Relaxed crystal structures

Hf3P4 (I-43d), relaxed in r2SCAN+rVV10:
{"group": "I-43d", "cell": {"a": 7.807}, "sites": [["Hf", "12a", 0.375, 0, 0.25], ["P", "16c", 0.0779, 0.0779, 0.0779]]}

Hf3P4 (Cmmm), relaxed in r2SCAN+rVV10:
{"group": "Cmmm", "cell": {"a": 7.423, "b": 10.25, "c": 3.666}, "sites": [["Hf", "2a", 0, 0, 0], ["Hf", "4f", 0.25, 0.25, 0.5], ["P", "4h", 0.2498, 0, 0.5], ["P", "4i", 0, 0.2581, 0]]}

Hf3P4 (Pnma), relaxed in r2SCAN+rVV10:
{"group": "Pnma", "cell": {"a": 6.352, "b": 3.564, "c": 22.055}, "sites": [["Hf", "4c", 0.2266, 0.25, 0.4288], ["Hf", "4c", 0.723, 0.25, 0.38], ["Hf", "4c", 0.2232, 0.75, 0.2447], ["P", "4c", 0.9177, 0.75, 0.446], ["P", "4c", 0.4357, 0.75, 0.3504], ["P", "4c", 0.6081, 0.25, 0.4895], ["P", "4c", -0.0034, 0.25, 0.2999]]}

HfP (P63/mmc), relaxed in r2SCAN+rVV10:
{"group": "P6_3/mmc", "cell": {"a": 3.643, "c": 6.352}, "sites": [["Hf", "2a", 0, 0, 0], ["P", "2c", "1/3", "2/3", 0.25]]}

Hf3P4 (C2/m), relaxed in r2SCAN+rVV10:
{"group": "C2/m", "cell": {"a": 6.554, "b": 3.76, "c": 10.417, "beta": 105.64}, "sites": [["Hf", "2a", 0, 0, 0], ["Hf", "4i", 0.7929, 0, 0.2963], ["P", "4i", 0.3948, 0, 0.1466], ["P", "4i", 0.1807, 0, 0.4382]]}

Hf3P4 (P-3m1), relaxed in r2SCAN+rVV10:
{"group": "P-3m1", "cell": {"a": 3.71, "c": 11.028}, "sites": [["Hf", "1a", 0, 0, 0], ["P", "2d", "1/3", "2/3", 0.1356], ["Hf", "2d", "2/3", "1/3", 0.2692], ["P", "2c", 0, 0, 0.4023]]}

Hf3P4 (P4/nmm), relaxed in r2SCAN+rVV10:
{"group": "P4/nmm", "origin": 2, "cell": {"a": 3.631, "c": 18.842}, "sites": [["Hf", "2c", 0.25, 0.25, 0.1064], ["Hf", "2c", 0.25, 0.25, 0.4324], ["Hf", "2c", 0.25, 0.25, 0.7059], ["P", "2a", 0.75, 0.25, 0], ["P", "2c", 0.25, 0.25, 0.2881], ["P", "2c", 0.25, 0.25, 0.5692], ["P", "2c", 0.25, 0.25, 0.8453]]}

HfP2 (P21/m), relaxed in r2SCAN+rVV10:
{"group": "P2_1/m", "cell": {"a": 3.537, "b": 3.527, "c": 7.842, "beta": 89.04}, "sites": [["P", "2e", 0.751, 0.25, 0.0002], ["Hf", "2e", 0.2436, 0.25, 0.2667], ["P", "2e", 0.7355, 0.75, 0.3855]]}

Hf3P4 (P4/nmm), relaxed in r2SCAN+rVV10:
{"group": "P4/nmm", "origin": 2, "cell": {"a": 3.634, "c": 91.614}, "sites": [["P", "2a", 0.75, 0.25, 0], ["P", "4f", 0.75, 0.25, 0.0845], ["P", "4f", 0.75, 0.25, 0.169], ["Hf", "2c", 0.25, 0.25, 0.0227], ["Hf", "2c", 0.25, 0.25, 0.1073], ["Hf", "2c", 0.25, 0.25, 0.1911], ["Hf", "2c", 0.25, 0.25, 0.2575], ["Hf", "2c", 0.25, 0.25, 0.315], ["Hf", "2c", 0.25, 0.25, 0.3714], ["Hf", "2c", 0.25, 0.25, 0.4286], ["Hf", "2c", 0.25, 0.25, 0.486], ["Hf", "2c", 0.75, 0.75, 0.0618], ["Hf", "2c", 0.75, 0.75, 0.1464], ["Hf", "2c", 0.75, 0.75, 0.2295], ["Hf", "2c", 0.75, 0.75, 0.2856], ["Hf", "2c", 0.75, 0.75, 0.3431], ["Hf", "2c", 0.75, 0.75, 0.4005], ["Hf", "2c", 0.75, 0.75, 0.4572], ["P", "2c", 0.75, 0.75, 0.0323], ["P", "2c", 0.75, 0.75, 0.1168], ["P", "2c", 0.75, 0.75, 0.2009], ["P", "2c", 0.75, 0.75, 0.2577], ["P", "2c", 0.75, 0.75, 0.3145], ["P", "2c", 0.75, 0.75, 0.3718], ["P", "2c", 0.75, 0.75, 0.4288], ["P", "2c", 0.75, 0.75, 0.4856], ["P", "2c", 0.25, 0.25, 0.0523], ["P", "2c", 0.25, 0.25, 0.1368], ["P", "2c", 0.25, 0.25, 0.228], ["P", "2c", 0.25, 0.25, 0.2862], ["P", "2c", 0.25, 0.25, 0.3432], ["P", "2c", 0.25, 0.25, 0.4001], ["P", "2c", 0.25, 0.25, 0.4573]]}

Hf3P4 (P63mc), relaxed in r2SCAN+rVV10:
{"group": "P6_3mc", "cell": {"a": 3.691, "c": 22.498}, "sites": [["P", "2b", "2/3", "1/3", 0], ["Hf", "2b", "1/3", "2/3", 0.0631], ["P", "2a", 0, 0, 0.1358], ["Hf", "2b", "1/3", "2/3", 0.2076], ["P", "2b", "2/3", "1/3", 0.2722], ["Hf", "2a", 0, 0, 0.3385], ["P", "2b", "1/3", "2/3", 0.4034]]}

Hf3P4 (P4/nmm), relaxed in r2SCAN+rVV10:
{"group": "P4/nmm", "origin": 2, "cell": {"a": 3.623, "c": 56.626}, "sites": [["P", "2a", 0.75, 0.25, 0], ["P", "4f", 0.75, 0.25, 0.2873], ["Hf", "2c", 0.25, 0.25, 0.0357], ["P", "2c", 0.75, 0.75, 0.0516], ["P", "2c", 0.25, 0.25, 0.0957], ["Hf", "2c", 0.75, 0.75, 0.0983], ["Hf", "2c", 0.25, 0.25, 0.1436], ["P", "2c", 0.75, 0.75, 0.1436], ["Hf", "2c", 0.75, 0.75, 0.1889], ["P", "2c", 0.25, 0.25, 0.1915], ["P", "2c", 0.75, 0.75, 0.2357], ["Hf", "2c", 0.25, 0.25, 0.2516], ["Hf", "2c", 0.75, 0.75, 0.3229], ["P", "2c", 0.25, 0.25, 0.3388], ["P", "2c", 0.75, 0.75, 0.3826], ["Hf", "2c", 0.25, 0.25, 0.3854], ["Hf", "2c", 0.75, 0.75, 0.4304], ["P", "2c", 0.25, 0.25, 0.4307], ["Hf", "2c", 0.25, 0.25, 0.4759], ["P", "2c", 0.75, 0.75, 0.4772]]}

Hf3P4 (Pm), relaxed in r2SCAN+rVV10:
{"group": "Pm", "cell": {"a": 6.368, "b": 3.581, "c": 53.242, "beta": 91.09}, "sites": [["Hf", "1b", 0.274, 0.5, 0.9739], ["P", "1a", 0.6228, 0, 0.9754], ["P", "1b", 0.9029, 0.5, 0.995], ["P", "1a", 0.1267, 0, 0.0079], ["P", "1b", 0.4276, 0.5, 0.0239], ["Hf", "1a", 0.7473, 0, 0.0283], ["Hf", "1a", 0.2504, 0, 0.0558], ["P", "1b", 0.9342, 0.5, 0.0593], ["P", "1a", 0.6417, 0, 0.0761], ["P", "1b", 0.4233, 0.5, 0.0885], ["P", "1a", 0.13, 0, 0.1058], ["Hf", "1b", 0.8145, 0.5, 0.109], ["Hf", "1b", 0.3195, 0.5, 0.1369], ["P", "1a", 0.636, 0, 0.14], ["P", "1b", 0.9344, 0.5, 0.1574], ["P", "1a", 0.1572, 0, 0.1697], ["P", "1b", 0.4557, 0.5, 0.1864], ["Hf", "1a", 0.772, 0, 0.1903], ["Hf", "1a", 0.2782, 0, 0.2172], ["P", "1b", 0.9573, 0.5, 0.222], ["P", "1a", 0.6601, 0, 0.2389], ["P", "1b", 0.4325, 0.5, 0.2523], ["P", "1a", 0.1702, 0, 0.2665], ["Hf", "1b", 0.8266, 0.5, 0.2729], ["P", "1a", 0.658, 0, 0.3034], ["P", "1b", 0.1679, 0.5, 0.3047], ["Hf", "1a", 0.9915, 0, 0.3321], ["Hf", "1b", 0.4904, 0.5, 0.3317], ["P", "1a", 0.3323, 0, 0.363], ["P", "1b", 0.8327, 0.5, 0.363], ["Hf", "1a", 1.0062, 0, 0.3939], ["Hf", "1b", 0.508, 0.5, 0.394], ["P", "1a", 0.6805, 0, 0.4213], ["P", "1b", 0.181, 0.5, 0.4212], ["Hf", "1a", 0.3544, 0, 0.4485], ["Hf", "1b", 0.8548, 0.5, 0.4485], ["P", "1a", 0.0284, 0, 0.4796], ["P", "1b", 0.5285, 0.5, 0.4796], ["Hf", "1a", 0.3641, 0, 0.5106], ["Hf", "1b", 0.8643, 0.5, 0.5106], ["P", "1a", 0.6992, 0, 0.5378], ["P", "1b", 0.1992, 0.5, 0.5378], ["Hf", "1a", 0.0344, 0, 0.565], ["Hf", "1b", 0.5342, 0.5, 0.565], ["P", "1a", 0.37, 0, 0.5961], ["P", "1b", 0.8699, 0.5, 0.5961], ["Hf", "1a", 0.0441, 0, 0.6272], ["Hf", "1b", 0.5441, 0.5, 0.6272], ["P", "1a", 0.7176, 0, 0.6543], ["P", "1b", 0.2176, 0.5, 0.6543], ["Hf", "1a", 0.3912, 0, 0.6814], ["Hf", "1b", 0.8911, 0.5, 0.6814], ["P", "1a", 0.0652, 0, 0.7125], ["P", "1b", 0.5653, 0.5, 0.7125], ["Hf", "1a", 0.401, 0, 0.7436], ["Hf", "1b", 0.9007, 0.5, 0.7436], ["P", "1a", 0.7361, 0, 0.7707], ["P", "1b", 0.236, 0.5, 0.7707], ["Hf", "1a", 0.0711, 0, 0.7978], ["Hf", "1b", 0.5707, 0.5, 0.7978], ["P", "1a", 0.4066, 0, 0.829], ["P", "1b", 0.9075, 0.5, 0.8289], ["Hf", "1a", 0.0784, 0, 0.86], ["Hf", "1b", 0.5833, 0.5, 0.8599], ["P", "1a", 0.7517, 0, 0.8873], ["P", "1b", 0.2565, 0.5, 0.8871], ["Hf", "1a", 0.4197, 0, 0.9147], ["Hf", "1b", 0.9264, 0.5, 0.9146], ["P", "1a", 0.0986, 0, 0.9443], ["P", "1b", 0.6227, 0.5, 0.9458]]}

Hf3P4 (Amm2), relaxed in r2SCAN+rVV10:
{"group": "Amm2", "cell": {"a": 3.576, "b": 107.25, "c": 6.374}, "sites": [["Hf", "4d", 0, 0.0154, 0], ["Hf", "4d", 0, 0.0424, 0.3392], ["Hf", "4d", 0, 0.0733, 0.3391], ["Hf", "4d", 0, 0.1003, 0.0001], ["Hf", "4d", 0, 0.1313, 0.9952], ["Hf", "4d", 0, 0.1612, 0.3364], ["Hf", "4d", 0, 0.1775, 0.8151], ["Hf", "4d", 0, 0.243, 0.3047], ["Hf", "4e", 0.5, 0.0154, 0.4999], ["Hf", "4e", 0.5, 0.0424, 0.8392], ["Hf", "4e", 0.5, 0.0733, 0.8397], ["Hf", "4e", 0.5, 0.1003, 0.4996], ["Hf", "4e", 0.5, 0.1311, 0.4948], ["Hf", "4e", 0.5, 0.2024, 0.2468], ["Hf", "4e", 0.5, 0.2168, 0.7469], ["P", "2a", 0, 0, 0.3309], ["P", "2b", 0.5, 0, 0.8309], ["P", "4d", 0, 0.0289, 0.6695], ["P", "4d", 0, 0.0578, 0.0083], ["P", "4d", 0, 0.0868, 0.6696], ["P", "4d", 0, 0.1157, 0.3302], ["P", "4d", 0, 0.1441, 0.6761], ["P", "4d", 0, 0.1861, 0.4175], ["P", "4d", 0, 0.2016, 0.9334], ["P", "4d", 0, 0.2181, 0.4308], ["P", "4d", 0, 0.233, 0.9173], ["P", "4e", 0.5, 0.0289, 0.1697], ["P", "4e", 0.5, 0.0578, 0.5083], ["P", "4e", 0.5, 0.0868, 0.1696], ["P", "4e", 0.5, 0.1157, 0.8314], ["P", "4e", 0.5, 0.1456, 0.1643], ["P", "4e", 0.5, 0.1629, 0.6449], ["P", "4e", 0.5, 0.1764, 0.1319], ["P", "4e", 0.5, 0.1929, 0.6352], ["P", "4e", 0.5, 0.2267, 0.1373], ["P", "4e", 0.5, 0.2416, 0.6208]]}

Hf3P4 (P4/mmm), relaxed in r2SCAN+rVV10:
{"group": "P4/mmm", "cell": {"a": 3.628, "c": 37.745}, "sites": [["Hf", "1a", 0, 0, 0], ["P", "1c", 0.5, 0.5, 0], ["P", "2g", 0, 0, 0.0695], ["Hf", "2h", 0.5, 0.5, 0.0924], ["P", "4i", 0, 0.5, 0.1461], ["Hf", "2g", 0, 0, 0.1995], ["P", "2h", 0.5, 0.5, 0.2235], ["P", "2g", 0, 0, 0.2894], ["Hf", "2h", 0.5, 0.5, 0.2932], ["Hf", "2g", 0, 0, 0.3607], ["P", "2h", 0.5, 0.5, 0.3617], ["Hf", "2h", 0.5, 0.5, 0.4301], ["P", "2g", 0, 0, 0.4306], ["Hf", "1b", 0, 0, 0.5], ["P", "1d", 0.5, 0.5, 0.5]]}
